Relaxed surfaces of CoRe (P-6m2)

Miller indices refer to the conventional cell with roughly a = 2.7 Å, c = 4.1 Å. A slab's termination, or an adsorbate's site, needn't be the most stable one. Unless it was free, the lattice is the bulk crystal's, which may come from another functional.

A (0001) slab (12 Co and 12 Re atoms), relaxed in r2SCAN with the first 8 atoms held:
24
Lattice="2.6634 0 0 0 9.264 0 0 0 24.9216" pbc="T T F"
Co 1.332 2.351 11.421
Co 0 4.604 11.421
Co 1.332 6.983 11.421
Co 0 9.236 11.421
Re 0 1.542 13.501
Re 1.332 3.855 13.501
Re 0 6.174 13.501
Re 1.332 8.487 13.501
Co 0 0.034 7.321
Co 1.332 2.329 7.346
Co 0 4.666 7.321
Co 1.332 6.961 7.346
Re 1.332 3.856 9.341
Re 1.332 8.488 9.341
Re 0 1.538 9.352
Re 0 6.17 9.352
Co 1.332 2.345 15.601
Co 0 4.588 15.599
Co 1.332 6.977 15.601
Co 0 9.22 15.599
Re 0 1.54 17.621
Re 0 6.172 17.621
Re 1.332 3.855 17.666
Re 1.332 8.487 17.666

A (10-10) slab (8 Co and 8 Re atoms, net moment 0.6 μB), relaxed in r2SCAN with the first 8 atoms held:
16
Lattice="2.6634 0 0 0 4.1606 0 0 0 31.4777" pbc="T T F"
Co 0 0 11.892
Re 1.332 2.08 12.641
Co 1.332 0 14.145
Re 0 2.08 14.954
Co 0 0 16.524
Re 1.332 2.08 17.273
Co 1.332 0 18.777
Re 0 2.08 19.586
Co 0 0 7.488
Re 1.332 2.08 7.999
Co 1.332 0 9.563
Re 0 2.08 10.32
Co 0 0 21.157
Re 1.332 2.08 21.917
Co 1.332 0 23.406
Re 0 2.08 24.132

A (10-11) slab (24 Co and 24 Re atoms), relaxed in r2SCAN with the first 16 atoms held:
48
Lattice="4.9401 0 0 -2.0683 10.2931 0 0 0 24.9681" pbc="T T F"
Co 2.068 2.239 11.325
Co 2.786 4.756 11.298
Co -1.436 7.385 11.325
Co -0.718 9.902 11.298
Re 3.82 0.337 11.65
Re -0.402 2.913 11.652
Re 0.316 5.483 11.65
Re 1.034 8.06 11.652
Co 0.632 1.261 13.344
Co 1.35 3.778 13.317
Co 2.068 6.408 13.344
Co 2.786 8.924 13.317
Re 3.102 1.935 13.67
Re 3.82 4.505 13.669
Re -0.402 7.082 13.67
Re 0.316 9.652 13.669
Co 4.124 1.53 7.434
Co -0.089 4.293 7.43
Co 0.619 6.676 7.434
Co 1.347 9.439 7.43
Re 1.711 2.309 7.606
Re 2.435 4.855 7.61
Re 3.147 7.456 7.606
Re -1.069 10.002 7.61
Co 2.761 0.61 9.34
Co 3.48 3.216 9.322
Co -0.743 5.757 9.34
Co -0.024 8.363 9.322
Re 0.327 1.326 9.608
Re 1.024 3.904 9.61
Re 1.763 6.472 9.608
Re 2.46 9.051 9.61
Co 4.164 0.266 15.337
Co -0.053 2.802 15.301
Co 0.66 5.413 15.337
Co 1.382 7.948 15.301
Re 1.669 0.958 15.689
Re 2.38 3.528 15.693
Re 3.105 6.105 15.689
Re -1.124 8.674 15.693
Co 3.507 1.795 17.229
Co 0.002 6.942 17.229
Co -0.694 4.433 17.254
Co 0.742 9.579 17.254
Re 0.966 2.546 17.645
Re 2.402 7.693 17.645
Re 1.76 5.129 17.673
Re -1.744 10.275 17.673

A (20-21) slab (40 Co and 40 Re atoms), relaxed in r2SCAN with the first 32 atoms held:
80
Lattice="8.7371 0 0 1.6237 10.5621 0 0 0 24.7298" pbc="T T F"
Re 3.199 0.841 10.599
Re 3.605 3.485 10.597
Re 4.011 6.122 10.599
Re 4.417 8.766 10.597
Co 5.586 1.803 10.795
Co 5.992 4.498 10.765
Co 6.398 7.084 10.795
Co 6.804 9.78 10.765
Re 7.974 1.451 11.711
Re 8.38 4.094 11.71
Re 8.785 6.732 11.711
Re 9.191 9.375 11.71
Co 1.624 2.412 11.908
Co 2.03 5.108 11.878
Co 2.436 7.693 11.908
Co 2.842 10.389 11.878
Re 4.011 2.06 12.824
Re 4.417 4.703 12.822
Re 4.823 7.341 12.824
Re 5.229 9.984 12.822
Co 5.992 0.436 12.99
Co 6.398 3.021 13.02
Co 6.804 5.717 12.99
Co 7.21 8.303 13.02
Re 8.38 0.031 13.934
Re 8.785 2.669 13.936
Re 9.191 5.313 13.934
Re 9.597 7.95 13.936
Co 2.03 1.045 14.102
Co 2.436 3.631 14.133
Co 2.842 6.326 14.102
Co 3.247 8.912 14.133
Re 6.796 1.678 7.344
Re 7.158 4.308 7.349
Re 7.608 6.959 7.344
Re 7.97 9.589 7.349
Co 0.48 2.728 7.633
Co 0.87 5.245 7.632
Co 1.291 8.009 7.633
Co 1.682 10.526 7.632
Re 2.849 2.282 8.386
Re 3.269 4.888 8.371
Re 3.661 7.563 8.386
Re 4.08 10.169 8.371
Co 4.793 0.613 8.594
Co 5.21 3.282 8.587
Co 5.605 5.894 8.594
Co 6.022 8.563 8.587
Re 7.191 0.228 9.468
Re 7.6 2.866 9.485
Re 8.003 5.509 9.468
Re 8.412 8.147 9.485
Co 0.86 1.19 9.691
Co 1.261 3.898 9.713
Co 1.672 6.471 9.691
Co 2.073 9.179 9.713
Re 4.409 0.645 15.053
Co 6.758 1.655 15.131
Re 4.812 3.274 15.056
Re 5.221 5.926 15.053
Co 7.57 6.936 15.131
Re 5.624 8.555 15.056
Co 7.163 4.247 15.185
Co 7.975 9.528 15.185
Re 0.476 1.24 16.176
Re 0.86 3.875 16.16
Re 1.288 6.521 16.176
Re 1.672 9.156 16.16
Co 2.81 2.258 16.265
Co 3.21 4.838 16.28
Co 3.622 7.539 16.265
Co 4.022 10.119 16.28
Co 7.506 2.853 17.131
Co 8.318 8.135 17.131
Co 7.119 0.215 17.161
Re 5.214 1.84 17.231
Re 5.564 4.482 17.221
Co 7.931 5.496 17.161
Re 6.026 7.121 17.231
Re 6.376 9.763 17.221

A (0001) slab (24 Co and 24 Re atoms), relaxed in r2SCAN:
48
Lattice="2.6634 0 0 0 18.5279 0 0 0 27.0019" pbc="T T F"
Co 1.332 11.784 7.363
Co 0 13.966 7.356
Co 1.332 16.219 7.383
Co 0 18.322 7.357
Re 0 1.606 9.343
Re 1.332 3.88 9.349
Re 1.332 8.433 9.32
Re 0 10.729 9.288
Re 1.332 13.106 9.341
Re 0 6.159 9.391
Re 0 15.455 9.387
Re 1.332 17.806 9.369
Co 0 0.015 11.434
Co 1.332 2.351 11.42
Co 0 4.576 11.43
Co 1.332 6.942 11.416
Co 0 9.176 11.385
Co 1.332 11.583 11.371
Co 0 13.863 11.411
Co 1.332 16.277 11.438
Re 0 1.542 13.54
Re 1.332 3.843 13.519
Re 0 6.17 13.503
Re 1.332 8.488 13.493
Re 0 10.805 13.462
Re 1.332 13.107 13.483
Re 0 15.434 13.499
Re 1.332 17.752 13.509
Co 1.332 2.319 15.63
Co 0 4.599 15.59
Co 1.332 7.013 15.564
Co 0 9.279 15.568
Co 1.332 11.615 15.582
Co 0 13.84 15.572
Co 1.332 16.206 15.586
Co 0 18.44 15.617
Re 0 6.191 17.615
Re 1.332 8.542 17.633
Re 0 15.423 17.611
Re 0 1.465 17.714
Re 1.332 3.842 17.661
Re 0 10.87 17.659
Re 1.332 13.144 17.653
Re 1.332 17.697 17.682
Co 1.332 2.52 19.639
Co 0 4.702 19.646
Co 1.332 6.955 19.619
Co 0 9.058 19.645
